Relaxed structures from a DFT study of Ag on Te's site in free-standing monolayer 2H-MoTe2

They can include metastable forms and reference structures, such as a clean host or a free molecule. Learned potentials proposed many of the starting structures, and made any amorphous part.

A slab (AgMo36Te71, charge -1, net moment 2 μB), relaxed in r2SCAN+rVV10:
108
Lattice="21.2375 0 0 -10.6187 18.3922 0 0 0 20" pbc="T T F"
Te 0.002 2.045 8.177
Te 3.566 2.038 8.159
Te 7.09 2.043 8.234
Te 14.153 2.043 8.234
Te 17.675 2.039 8.161
Te -1.774 5.138 8.161
Te 1.781 5.139 8.159
Te 5.31 5.106 8.247
Te 15.935 5.108 8.246
Te -3.542 8.186 8.235
Te 0.001 8.191 8.233
Te 3.544 8.183 8.235
Te 1.768 11.249 8.24
Te -1.772 11.25 8.24
Te -7.077 14.298 8.234
Te -3.538 14.305 8.24
Te -0.002 14.308 8.25
Te 3.533 14.301 8.239
Te 7.071 14.294 8.235
Te 10.615 14.306 8.247
Te -8.832 17.348 8.158
Te 8.827 17.349 8.158
Te -5.302 17.366 8.234
Te -1.765 17.369 8.239
Te 1.766 17.368 8.24
Te 5.3 17.363 8.233
Te 10.622 2.043 8.257
Te 8.854 5.108 8.253
Te 12.392 5.109 8.253
Te 7.081 8.172 8.253
Te 10.621 8.173 8.265
Te 14.159 8.175 8.253
Te -5.311 11.242 8.257
Te 5.307 11.237 8.257
Te 8.847 11.236 8.253
Te 12.387 11.238 8.253
Mo 1.812 3.092 9.905
Mo 19.432 3.091 9.908
Mo 10.616 18.344 9.904
Mo 3.517 0.011 9.988
Mo 7.087 0.002 10.028
Mo 14.152 0.001 10.028
Mo 17.716 0.012 9.989
Mo 5.297 3.038 10.013
Mo 15.945 3.041 10.013
Mo 8.844 3.064 10.044
Mo 12.4 3.065 10.044
Mo -3.508 6.134 10.013
Mo 0.003 6.113 9.989
Mo 3.513 6.132 10.013
Mo 7.083 6.129 10.042
Mo 14.162 6.131 10.042
Mo -5.305 9.191 10.044
Mo -1.775 9.207 10.028
Mo 1.776 9.206 10.028
Mo 5.307 9.187 10.044
Mo -7.085 12.269 10.044
Mo -3.534 12.27 10.041
Mo -0.002 12.261 10.038
Mo 3.53 12.266 10.041
Mo 7.081 12.264 10.044
Mo 10.616 12.259 10.042
Mo -5.31 15.319 10.029
Mo -1.776 15.331 10.038
Mo 1.773 15.33 10.038
Mo 5.305 15.317 10.028
Mo -8.837 15.351 10.013
Mo 8.83 15.351 10.013
Mo 0.001 18.383 10.041
Mo 10.623 6.123 10.052
Mo 8.845 9.196 10.052
Mo 12.395 9.199 10.052
Ag 0.006 2.039 11.768
Te 3.463 2.041 11.784
Te 7.057 2.04 11.825
Te 10.622 2.04 11.83
Te 14.186 2.04 11.825
Te 17.777 2.042 11.784
Te -1.726 5.049 11.785
Te 1.732 5.047 11.785
Te 5.283 5.091 11.802
Te 8.844 5.103 11.841
Te 12.402 5.104 11.841
Te 15.961 5.093 11.803
Te -3.524 8.158 11.825
Te 0 8.152 11.796
Te 3.525 8.156 11.826
Te 7.072 8.166 11.842
Te 10.621 8.173 11.841
Te 14.168 8.169 11.841
Te -5.308 11.243 11.831
Te -1.77 11.238 11.833
Te 1.765 11.236 11.833
Te 5.304 11.238 11.831
Te 8.848 11.246 11.842
Te 12.387 11.249 11.842
Te -7.091 14.328 11.826
Te -3.547 14.313 11.834
Te -0.002 14.308 11.828
Te 3.542 14.31 11.834
Te 7.085 14.324 11.825
Te 10.615 14.338 11.802
Te -8.888 17.438 11.784
Te -5.336 17.385 11.795
Te -1.777 17.373 11.833
Te 1.777 17.372 11.833
Te 5.334 17.383 11.796
Te 8.883 17.438 11.784

A slab (AgMo36Te71, charge -1), relaxed in r2SCAN+rVV10:
108
Lattice="21.2375 0 0 -10.6187 18.3922 0 0 0 20" pbc="T T F"
Te 3.58 2.023 8.141
Te -8.809 17.345 8.142
Te 7.088 2.043 8.247
Te 14.14 2.049 8.24
Te -0.031 2.06 8.155
Te 17.647 2.055 8.159
Te 1.755 5.046 8.242
Te 15.907 5.123 8.237
Te -1.804 5.154 8.155
Te -3.553 8.191 8.241
Te 0 8.176 8.232
Te -1.764 11.241 8.247
Te -7.072 14.298 8.246
Te -3.521 14.294 8.24
Te -5.275 17.351 8.228
Te -1.749 17.362 8.24
Te 1.775 17.368 8.248
Te 5.313 17.373 8.235
Te 8.897 17.412 8.238
Te 10.615 2.045 8.261
Te 5.295 5.096 8.262
Te 8.839 5.112 8.265
Te 12.372 5.116 8.262
Te 3.535 8.156 8.256
Te 7.07 8.17 8.283
Te 10.607 8.182 8.28
Te 14.145 8.187 8.261
Te -5.311 11.244 8.261
Te 1.78 11.233 8.26
Te 5.316 11.237 8.28
Te 8.849 11.25 8.282
Te 12.382 11.247 8.266
Te 0.014 14.299 8.255
Te 3.552 14.302 8.259
Te 7.094 14.318 8.257
Te 10.624 14.324 8.263
Mo 0.183 0.05 9.934
Mo 1.815 2.876 9.935
Mo 19.391 3.12 9.895
Mo 3.535 0.003 9.977
Mo 14.161 0.005 10.034
Mo 17.692 0.057 10
Mo 5.278 3.023 10.028
Mo 15.925 3.063 10.014
Mo -3.536 6.137 10.014
Mo -0.058 6.116 9.998
Mo 3.518 6.106 10.038
Mo 14.145 6.141 10.047
Mo -1.77 9.197 10.033
Mo 1.766 9.181 10.045
Mo -3.529 12.263 10.045
Mo 0.004 12.255 10.047
Mo -5.292 15.312 10.029
Mo -1.762 15.324 10.04
Mo 1.78 15.329 10.047
Mo 5.322 15.338 10.046
Mo -8.825 15.375 10.028
Mo 8.86 15.359 10.038
Mo -3.518 18.385 10.029
Mo 0.005 18.385 10.045
Mo 8.842 3.067 10.053
Mo 12.386 3.068 10.05
Mo 7.068 6.113 10.064
Mo 10.606 6.13 10.065
Mo -5.313 9.2 10.05
Mo 5.291 9.183 10.068
Mo 8.839 9.202 10.074
Mo 12.384 9.208 10.065
Mo -7.082 12.269 10.053
Mo 3.541 12.263 10.059
Mo 7.083 12.283 10.068
Mo 10.629 12.28 10.064
Te 1.693 4.954 11.731
Te 8.947 17.511 11.736
Te 3.49 1.976 11.835
Te 7.058 2.03 11.828
Te 10.618 2.038 11.84
Te 14.178 2.047 11.829
Ag -0.083 2.091 11.807
Te 17.758 2.075 11.793
Te -1.766 5.049 11.797
Te 5.271 5.07 11.832
Te 12.389 5.108 11.848
Te 15.938 5.105 11.81
Te -0.009 8.136 11.816
Te 3.51 8.134 11.849
Te -3.531 8.16 11.827
Te 14.161 8.177 11.849
Te -5.304 11.245 11.84
Te -1.765 11.228 11.837
Te 1.768 11.225 11.842
Te -7.076 14.331 11.829
Te -3.531 14.305 11.836
Te 0.008 14.303 11.835
Te 3.553 14.316 11.844
Te 7.1 14.351 11.849
Te 10.634 14.357 11.831
Te -8.814 17.447 11.834
Te -5.315 17.375 11.792
Te -1.764 17.366 11.837
Te 1.785 17.375 11.837
Te 5.342 17.4 11.814
Te 8.836 5.099 11.859
Te 7.062 8.162 11.858
Te 10.614 8.178 11.859
Te 5.308 11.241 11.853
Te 8.852 11.26 11.859
Te 12.392 11.256 11.858

A slab (AgMo36Te71, charge -1), relaxed in HSE06:
108
Lattice="21.0747 0 0 -10.5374 18.2512 0 0 0 20" pbc="T T F"
Te -0.028 2.044 8.125
Te 3.545 2.011 8.13
Te 17.516 2.038 8.149
Te -1.788 5.106 8.148
Te -8.75 17.218 8.131
Te 7.029 2.029 8.228
Te 10.532 2.029 8.24
Te 14.032 2.033 8.222
Te 1.742 5.004 8.23
Te 5.254 5.058 8.241
Te 8.771 5.073 8.244
Te 12.277 5.076 8.241
Te 15.785 5.082 8.217
Te -3.525 8.124 8.223
Te -0.001 8.108 8.215
Te 3.507 8.094 8.236
Te 14.036 8.123 8.241
Te 1.764 11.145 8.24
Te -5.272 11.157 8.24
Te -1.752 11.152 8.227
Te 12.286 11.16 8.244
Te -7.023 14.191 8.227
Te -3.497 14.184 8.22
Te 0.012 14.189 8.234
Te 3.523 14.193 8.24
Te 7.037 14.209 8.236
Te 10.54 14.213 8.241
Te -5.237 17.219 8.207
Te -1.738 17.23 8.22
Te 1.76 17.234 8.228
Te 5.272 17.24 8.216
Te 8.831 17.281 8.229
Te 7.015 8.107 8.261
Te 10.525 8.119 8.258
Te 5.274 11.15 8.257
Te 8.78 11.164 8.26
Mo 0.182 0.07 9.915
Mo 1.787 2.847 9.915
Mo 19.259 3.078 9.879
Mo 3.511 0.002 9.952
Mo 14.051 0.002 10.008
Mo 17.553 0.053 9.977
Mo 5.235 3.005 10.003
Mo 8.773 3.044 10.025
Mo 12.289 3.044 10.022
Mo 15.802 3.043 9.989
Mo -3.515 6.087 9.989
Mo -0.053 6.067 9.977
Mo 3.497 6.061 10.012
Mo 7.015 6.066 10.035
Mo 10.524 6.083 10.036
Mo 14.035 6.092 10.019
Mo -1.757 9.124 10.007
Mo 1.752 9.109 10.019
Mo 5.251 9.114 10.039
Mo 8.771 9.131 10.044
Mo 12.288 9.137 10.036
Mo 15.801 9.129 10.022
Mo -7.031 12.174 10.025
Mo -3.504 12.168 10.017
Mo 0.002 12.16 10.02
Mo 3.513 12.168 10.031
Mo 7.026 12.188 10.039
Mo 10.547 12.185 10.035
Mo -5.254 15.196 10.001
Mo -1.75 15.206 10.012
Mo 1.764 15.211 10.02
Mo 5.28 15.221 10.019
Mo 8.793 15.235 10.012
Mo -8.766 15.256 10.002
Mo -3.494 18.245 10.001
Mo 0.004 18.244 10.017
Te 1.687 4.922 11.7
Te 8.875 17.369 11.702
Te 3.463 1.959 11.802
Te 7.003 2.016 11.793
Te 10.535 2.023 11.805
Te 14.067 2.031 11.794
Te 17.616 2.058 11.764
Te -1.755 5.01 11.765
Te 5.234 5.035 11.8
Te 8.769 5.061 11.823
Te 12.292 5.068 11.813
Te 15.811 5.067 11.78
Te -3.506 8.096 11.793
Te -0.01 8.075 11.784
Te 3.485 8.074 11.815
Te 7.009 8.1 11.821
Te 10.532 8.115 11.822
Te 14.05 8.114 11.813
Te -1.754 11.142 11.803
Te 1.754 11.139 11.807
Te -5.265 11.159 11.805
Te 5.267 11.154 11.818
Te 8.783 11.173 11.822
Te 12.296 11.168 11.823
Te -7.025 14.221 11.793
Te -3.507 14.195 11.8
Te 0.005 14.192 11.801
Te 3.524 14.205 11.808
Te 7.044 14.238 11.815
Te 10.55 14.242 11.8
Te -5.274 17.24 11.759
Te -1.753 17.233 11.801
Te 1.768 17.241 11.803
Te -8.747 17.315 11.801
Te 5.297 17.265 11.784
Ag -0.075 2.071 11.875

A slab (AgMo36Te71, charge -1), relaxed in HSE06:
108
Lattice="21.0747 0 0 -10.5374 18.2512 0 0 0 20" pbc="T T F"
Te 3.553 2.011 8.146
Te -0.002 2.025 8.183
Te 7.039 2.025 8.231
Te 14.042 2.032 8.239
Te 17.532 2.037 8.18
Te -1.779 5.087 8.186
Te 1.747 5.071 8.188
Te 5.261 5.062 8.246
Te 8.781 5.073 8.248
Te -3.52 8.119 8.25
Te -0.008 8.12 8.237
Te 3.51 8.115 8.234
Te -1.759 11.156 8.249
Te 1.756 11.155 8.246
Te -7.017 14.182 8.247
Te -3.504 14.185 8.245
Te 3.512 14.193 8.244
Te 7.024 14.195 8.238
Te -8.746 17.204 8.15
Te -5.252 17.224 8.245
Te -1.746 17.229 8.236
Te 1.754 17.234 8.237
Te 5.261 17.238 8.235
Te 8.774 17.242 8.192
Te 10.54 2.029 8.253
Te 12.29 5.075 8.255
Te 15.798 5.076 8.252
Te 7.022 8.113 8.256
Te 10.535 8.117 8.271
Te 14.046 8.117 8.265
Te -5.27 11.152 8.272
Te 5.27 11.155 8.26
Te 8.782 11.159 8.263
Te 12.293 11.155 8.264
Te 0.002 14.191 8.252
Te 10.542 14.205 8.262
Mo 1.822 2.992 9.91
Mo 19.282 3.053 9.929
Mo -10.461 18.214 9.911
Mo 3.492 0.013 9.986
Mo 7.046 0.001 10.019
Mo 14.039 0 10.022
Mo 17.556 0.039 9.994
Mo 5.254 3.004 10.006
Mo 8.774 3.045 10.031
Mo 12.298 3.045 10.036
Mo 15.811 3.031 10.017
Mo -3.502 6.085 10.022
Mo -0.03 6.072 9.994
Mo 3.488 6.083 10.006
Mo 7.024 6.078 10.032
Mo 10.532 6.079 10.046
Mo 14.041 6.087 10.044
Mo -1.761 9.132 10.033
Mo 1.758 9.125 10.026
Mo 5.259 9.117 10.038
Mo 8.771 9.131 10.049
Mo -3.503 12.171 10.045
Mo 0 12.161 10.037
Mo 3.506 12.171 10.036
Mo 7.027 12.181 10.043
Mo 10.541 12.17 10.047
Mo -8.754 15.242 10.02
Mo -5.26 15.191 10.03
Mo -1.758 15.21 10.033
Mo 1.761 15.213 10.031
Mo 5.271 15.207 10.025
Mo 8.767 15.232 10.015
Mo 0.001 18.24 10.03
Mo 12.295 9.133 10.056
Mo 15.806 9.12 10.052
Mo 14.043 12.172 10.051
Te 1.712 4.986 11.746
Te 3.464 2.005 11.798
Te 7.009 2.023 11.808
Te 10.535 2.024 11.812
Te 14.065 2.025 11.813
Te 17.616 2.035 11.794
Te -1.733 5.013 11.789
Te 5.239 5.047 11.786
Te 8.769 5.064 11.826
Te 12.293 5.065 11.831
Te 15.819 5.06 11.806
Te -3.5 8.095 11.825
Te -0.002 8.087 11.797
Te 3.495 8.087 11.815
Te 7.011 8.102 11.826
Te 10.53 8.111 11.831
Te 14.051 8.108 11.839
Te -1.751 11.148 11.829
Te 1.756 11.145 11.821
Te -5.265 11.156 11.83
Te 5.265 11.154 11.819
Te 8.778 11.165 11.833
Te 12.29 11.163 11.843
Te -7.027 14.215 11.824
Te -3.509 14.199 11.828
Te 0.003 14.195 11.815
Te 3.518 14.201 11.818
Te 7.034 14.223 11.82
Te 10.54 14.234 11.798
Te -5.281 17.249 11.778
Te -1.756 17.237 11.819
Te 1.761 17.239 11.818
Te -8.783 17.297 11.805
Te 5.285 17.253 11.791
Te 8.829 17.322 11.75
Ag -0.03 2.052 11.854

A slab (AgMo36Te71, charge -2, net moment 1 μB), relaxed in r2SCAN+rVV10:
108
Lattice="21.2375 0 0 -10.6187 18.3922 0 0 0 20" pbc="T T F"
Te 3.598 2.011 8.148
Te 7.097 2.035 8.245
Te 14.138 2.043 8.242
Te 17.647 2.042 8.168
Te -0.012 2.052 8.206
Te 1.755 5.104 8.205
Te -1.792 5.157 8.167
Te -3.549 8.193 8.244
Te -0.003 8.188 8.24
Te -1.765 11.246 8.248
Te -7.063 14.299 8.243
Te -3.518 14.294 8.244
Te 7.078 14.31 8.25
Te -8.794 17.345 8.153
Te -5.263 17.346 8.224
Te -1.748 17.359 8.243
Te 1.768 17.363 8.249
Te 5.297 17.368 8.241
Te 8.838 17.38 8.192
Te 10.618 2.042 8.265
Te 5.296 5.098 8.26
Te 8.842 5.109 8.265
Te 12.378 5.113 8.264
Te 15.92 5.114 8.254
Te 3.534 8.17 8.251
Te 7.072 8.172 8.273
Te 10.611 8.18 8.279
Te 14.15 8.183 8.264
Te -5.308 11.244 8.265
Te 1.774 11.241 8.255
Te 5.31 11.239 8.274
Te 8.847 11.248 8.272
Te 12.385 11.248 8.265
Te 0.011 14.299 8.256
Te 3.54 14.3 8.253
Te 10.621 14.325 8.26
Mo 1.861 3.003 9.914
Mo 19.368 3.125 9.907
Mo -10.545 18.344 9.911
Mo 14.145 -0.001 10.037
Mo 17.686 0.033 10.005
Mo 5.299 3.022 10.021
Mo 15.922 3.04 10.02
Mo -3.522 6.148 10.021
Mo -0.04 6.131 10.007
Mo 3.508 6.122 10.029
Mo 14.147 6.138 10.048
Mo -1.773 9.21 10.037
Mo 1.767 9.2 10.042
Mo -3.526 12.265 10.049
Mo 0.003 12.258 10.049
Mo -5.283 15.313 10.031
Mo -1.759 15.322 10.045
Mo 1.776 15.326 10.049
Mo 5.304 15.326 10.042
Mo -8.817 15.36 10.02
Mo 8.837 15.362 10.028
Mo -7.043 18.382 9.987
Mo -3.512 18.377 10.032
Mo 0.005 18.38 10.049
Mo 8.846 3.064 10.053
Mo 12.388 3.066 10.053
Mo 7.071 6.121 10.055
Mo 10.609 6.127 10.063
Mo -5.311 9.198 10.053
Mo 5.296 9.187 10.06
Mo 8.838 9.204 10.067
Mo 12.388 9.208 10.063
Mo -7.079 12.27 10.053
Mo 3.533 12.266 10.055
Mo 7.081 12.277 10.059
Mo 10.621 12.276 10.055
Ag -0.037 2.069 11.708
Te 3.488 2 11.811
Te 7.062 2.028 11.828
Te 10.618 2.037 11.84
Te 14.173 2.039 11.835
Te 17.757 2.059 11.798
Te 1.709 5.003 11.763
Te -1.755 5.053 11.8
Te 5.269 5.074 11.813
Te 12.391 5.107 11.849
Te 15.948 5.097 11.803
Te 3.513 8.144 11.84
Te -3.528 8.166 11.834
Te -0.007 8.154 11.814
Te 14.162 8.175 11.849
Te -5.304 11.246 11.84
Te -1.765 11.235 11.843
Te 1.768 11.232 11.845
Te 5.306 11.241 11.844
Te -7.075 14.333 11.828
Te -3.53 14.305 11.84
Te 0.007 14.302 11.839
Te 3.546 14.311 11.845
Te 7.091 14.342 11.839
Te 10.628 14.361 11.812
Te -8.84 17.447 11.801
Te -5.302 17.368 11.805
Te -1.763 17.364 11.841
Te 1.778 17.369 11.842
Te 5.326 17.388 11.811
Te 8.905 17.472 11.771
Te 8.834 5.101 11.852
Te 7.064 8.164 11.851
Te 10.614 8.178 11.852
Te 8.851 11.26 11.852
Te 12.388 11.26 11.851

A slab (AgMo36Te71, charge -2, net moment 3 μB), relaxed in r2SCAN+rVV10:
108
Lattice="21.2375 0 0 -10.6187 18.3922 0 0 0 20" pbc="T T F"
Te -0.005 2.043 8.174
Te 3.559 2.038 8.166
Te 7.082 2.044 8.241
Te 14.146 2.043 8.237
Te 17.67 2.04 8.161
Te -1.782 5.139 8.155
Te 1.773 5.133 8.165
Te -3.546 8.183 8.24
Te -0.003 8.186 8.238
Te 3.54 8.179 8.241
Te -1.773 11.246 8.246
Te 1.768 11.244 8.248
Te -7.077 14.299 8.24
Te -3.538 14.302 8.246
Te 3.533 14.301 8.248
Te 7.072 14.297 8.238
Te -8.832 17.348 8.156
Te -5.303 17.365 8.238
Te -1.769 17.369 8.248
Te 1.762 17.369 8.248
Te 5.3 17.366 8.244
Te 8.831 17.35 8.161
Te 10.616 2.045 8.265
Te 5.303 5.107 8.251
Te 8.846 5.109 8.263
Te 12.385 5.109 8.262
Te 15.928 5.106 8.254
Te 7.076 8.174 8.262
Te 10.616 8.174 8.275
Te 14.155 8.175 8.26
Te -5.313 11.239 8.266
Te 5.308 11.239 8.266
Te 8.846 11.239 8.262
Te 12.386 11.239 8.26
Te -0.002 14.305 8.259
Te 10.615 14.309 8.254
Mo 1.794 3.084 9.908
Mo 19.431 3.097 9.903
Mo 10.624 18.347 9.903
Mo 3.512 0.008 9.989
Mo 7.08 0.004 10.032
Mo 14.148 0.009 10.032
Mo 17.725 0.016 9.989
Mo 5.288 3.042 10.017
Mo 15.94 3.034 10.015
Mo 8.835 3.062 10.049
Mo 12.397 3.063 10.049
Mo -3.507 6.129 10.015
Mo -0.008 6.106 9.989
Mo 3.507 6.126 10.017
Mo 7.071 6.128 10.048
Mo 14.157 6.133 10.047
Mo -1.777 9.202 10.031
Mo 1.772 9.198 10.032
Mo 5.299 9.188 10.049
Mo 15.931 9.186 10.048
Mo -3.534 12.266 10.045
Mo -0.004 12.255 10.043
Mo 3.53 12.264 10.046
Mo 7.081 12.272 10.049
Mo 10.618 12.262 10.047
Mo 14.15 12.272 10.048
Mo -5.31 15.321 10.032
Mo -1.779 15.329 10.043
Mo 1.773 15.329 10.043
Mo 5.31 15.315 10.033
Mo -8.836 15.359 10.015
Mo 8.826 15.356 10.015
Mo -0.004 18.385 10.046
Mo 10.616 6.124 10.058
Mo 8.84 9.199 10.058
Mo 12.393 9.201 10.057
Ag -0.019 2.035 11.77
Te 3.454 2.04 11.781
Te 7.047 2.041 11.828
Te 10.616 2.041 11.833
Te 14.182 2.041 11.83
Te 17.778 2.044 11.783
Te -1.731 5.046 11.788
Te 1.722 5.041 11.783
Te 5.274 5.09 11.807
Te 8.835 5.103 11.843
Te 12.396 5.103 11.843
Te 15.958 5.089 11.8
Te -0.004 8.145 11.796
Te -3.525 8.153 11.825
Te 3.52 8.151 11.827
Te 7.067 8.168 11.844
Te 10.617 8.175 11.843
Te 14.165 8.169 11.845
Te -5.31 11.241 11.83
Te -1.771 11.233 11.835
Te 1.765 11.231 11.834
Te 5.305 11.241 11.833
Te 8.847 11.251 11.844
Te 12.386 11.251 11.844
Te -7.093 14.331 11.826
Te -3.548 14.31 11.835
Te -0.003 14.305 11.828
Te 3.543 14.309 11.835
Te 7.088 14.329 11.83
Te 10.615 14.343 11.8
Te -8.887 17.439 11.788
Te -5.339 17.385 11.797
Te -1.782 17.373 11.834
Te 1.774 17.373 11.834
Te 5.335 17.386 11.791
Te 8.888 17.442 11.784

A slab (AgMo36Te71, charge -1, net moment 2 μB), relaxed in HSE06:
108
Lattice="21.0747 0 0 -10.5374 18.2512 0 0 0 20" pbc="T T F"
Te 0 2.028 8.165
Te 3.538 2.022 8.159
Te 7.034 2.026 8.224
Te 10.537 2.028 8.247
Te 14.041 2.026 8.224
Te 17.536 2.022 8.158
Te -1.764 5.095 8.157
Te 1.764 5.094 8.159
Te 5.266 5.068 8.239
Te 8.782 5.07 8.241
Te 12.293 5.07 8.241
Te 15.809 5.068 8.239
Te -3.515 8.12 8.225
Te 0 8.124 8.227
Te 3.515 8.12 8.224
Te 7.025 8.112 8.241
Te 14.05 8.112 8.241
Te -5.269 11.153 8.247
Te -1.757 11.16 8.23
Te 1.756 11.16 8.23
Te 5.269 11.153 8.247
Te 8.781 11.153 8.241
Te 12.294 11.153 8.241
Te -7.019 14.189 8.225
Te -3.507 14.192 8.23
Te 0 14.195 8.24
Te 3.507 14.192 8.229
Te 7.019 14.188 8.224
Te 10.537 14.199 8.239
Te -8.763 17.218 8.158
Te -5.258 17.231 8.227
Te -1.751 17.234 8.23
Te 1.75 17.234 8.229
Te 5.257 17.23 8.226
Te 8.763 17.218 8.158
Te 10.537 8.112 8.253
Mo 1.788 3.06 9.9
Mo 19.287 3.061 9.899
Mo 10.538 18.215 9.899
Mo 3.498 0.007 9.979
Mo 7.036 0.002 10.013
Mo 14.038 0.002 10.012
Mo 17.575 0.007 9.978
Mo 5.259 3.017 9.999
Mo 8.773 3.043 10.026
Mo 12.302 3.042 10.026
Mo 15.815 3.016 9.998
Mo -3.485 6.087 9.999
Mo -0.001 6.068 9.979
Mo 3.486 6.088 9.999
Mo 7.027 6.085 10.024
Mo 10.537 6.076 10.032
Mo 14.048 6.085 10.024
Mo -5.265 9.118 10.026
Mo -1.763 9.135 10.013
Mo 1.763 9.134 10.013
Mo 5.265 9.118 10.026
Mo 8.775 9.129 10.032
Mo 12.3 9.129 10.032
Mo -7.03 12.174 10.026
Mo -3.504 12.172 10.024
Mo 0 12.163 10.021
Mo 3.504 12.172 10.023
Mo 7.029 12.174 10.026
Mo 10.538 12.165 10.024
Mo -8.764 15.231 9.999
Mo -5.264 15.199 10.013
Mo -1.76 15.211 10.021
Mo 1.76 15.211 10.021
Mo 5.264 15.199 10.012
Mo 8.764 15.23 9.998
Mo 0 18.241 10.023
Ag -0.005 2.026 11.843
Te 3.446 2.025 11.765
Te 7.004 2.025 11.803
Te 10.537 2.025 11.805
Te 14.07 2.024 11.803
Te 17.629 2.025 11.764
Te -1.721 5.013 11.766
Te 1.721 5.014 11.765
Te 5.243 5.055 11.779
Te 8.774 5.066 11.816
Te 12.301 5.066 11.816
Te 15.832 5.055 11.779
Te -3.499 8.095 11.802
Te 0 8.092 11.775
Te 3.499 8.095 11.803
Te 7.018 8.107 11.816
Te 10.537 8.112 11.812
Te 14.057 8.107 11.816
Te -1.754 11.149 11.81
Te 1.754 11.149 11.809
Te -5.266 11.155 11.805
Te 5.266 11.155 11.805
Te 8.782 11.162 11.816
Te 12.293 11.162 11.816
Te -7.032 14.215 11.803
Te -3.515 14.199 11.81
Te 0 14.195 11.803
Te 3.515 14.199 11.809
Te 7.032 14.215 11.802
Te 10.537 14.225 11.779
Te -5.286 17.247 11.775
Te -1.761 17.238 11.81
Te 1.76 17.238 11.809
Te 5.285 17.247 11.775
Te -8.812 17.296 11.766
Te 8.812 17.296 11.764

A slab (AgMo36Te71, charge -2, net moment 1 μB), relaxed in HSE06:
108
Lattice="21.0747 0 0 -10.5374 18.2512 0 0 0 20" pbc="T T F"
Te -0.015 2.02 8.214
Te 3.534 1.997 8.182
Te 7.028 2.019 8.25
Te 14.04 2.026 8.247
Te 17.542 2.026 8.198
Te -1.775 5.137 8.162
Te 1.739 5.098 8.186
Te -3.519 8.136 8.244
Te -0.004 8.151 8.234
Te -1.752 11.172 8.247
Te -7.007 14.178 8.243
Te -3.493 14.188 8.247
Te 7.019 14.188 8.248
Te -8.731 17.189 8.161
Te -5.233 17.212 8.232
Te 8.769 17.222 8.197
Te 10.536 2.026 8.272
Te 5.247 5.057 8.265
Te 8.77 5.064 8.269
Te 12.287 5.068 8.268
Te 15.806 5.071 8.26
Te 3.505 8.117 8.25
Te 7.014 8.104 8.27
Te 10.53 8.108 8.28
Te 14.046 8.114 8.263
Te 8.776 11.15 8.268
Te 12.293 11.15 8.263
Te -5.266 11.155 8.265
Te 1.76 11.169 8.252
Te 5.267 11.152 8.273
Te 0.01 14.2 8.261
Te 3.514 14.197 8.256
Te 10.538 14.196 8.261
Te -1.739 17.232 8.251
Te 1.759 17.236 8.256
Te 5.27 17.238 8.255
Mo 1.78 3.047 9.919
Mo -1.802 3.146 9.914
Mo -10.47 18.162 9.912
Mo 14.043 0.003 10.039
Mo 17.577 0.009 10.013
Mo 5.251 3.005 10.022
Mo 15.803 3.021 10.02
Mo -3.488 6.109 10.016
Mo -0.033 6.116 9.994
Mo 3.473 6.085 10.023
Mo 14.044 6.09 10.045
Mo -5.269 9.127 10.046
Mo 1.755 9.146 10.034
Mo -1.762 9.153 10.03
Mo -7.024 12.167 10.046
Mo -3.499 12.174 10.043
Mo 0.003 12.172 10.042
Mo 3.506 12.177 10.048
Mo 10.539 12.16 10.045
Mo -8.746 15.219 10.016
Mo -5.246 15.19 10.029
Mo -1.75 15.209 10.042
Mo 1.765 15.214 10.046
Mo 5.268 15.202 10.039
Mo 8.762 15.219 10.021
Mo -7.007 18.208 9.992
Mo -3.494 18.238 10.032
Mo 0.005 18.24 10.048
Mo 8.769 3.035 10.051
Mo 12.299 3.039 10.051
Mo 7.01 6.075 10.05
Mo 10.528 6.073 10.057
Mo 5.256 9.117 10.051
Mo 8.767 9.124 10.058
Mo 12.296 9.127 10.054
Mo 7.025 12.174 10.051
Ag -0.044 2.002 11.781
Te 3.432 1.99 11.778
Te 6.997 2.013 11.823
Te 10.536 2.023 11.829
Te 14.071 2.025 11.83
Te 17.641 2.053 11.773
Te -1.725 5.049 11.803
Te 1.684 5.012 11.775
Te 5.22 5.04 11.803
Te 8.762 5.059 11.839
Te 12.299 5.066 11.836
Te 15.834 5.061 11.794
Te -3.5 8.109 11.82
Te -0.007 8.115 11.801
Te 3.486 8.092 11.824
Te 7.007 8.1 11.839
Te 10.532 8.109 11.835
Te 14.056 8.109 11.836
Te -5.263 11.157 11.826
Te -1.752 11.158 11.83
Te 1.755 11.156 11.832
Te 5.264 11.153 11.83
Te 8.78 11.161 11.837
Te 12.294 11.161 11.836
Te -7.02 14.208 11.82
Te -3.505 14.196 11.83
Te 0.006 14.198 11.827
Te 3.52 14.203 11.834
Te 7.034 14.216 11.83
Te 10.545 14.225 11.794
Te -5.267 17.228 11.8
Te -1.753 17.234 11.832
Te 1.767 17.24 11.834
Te -8.781 17.278 11.801
Te 5.293 17.251 11.803
Te 8.842 17.295 11.773
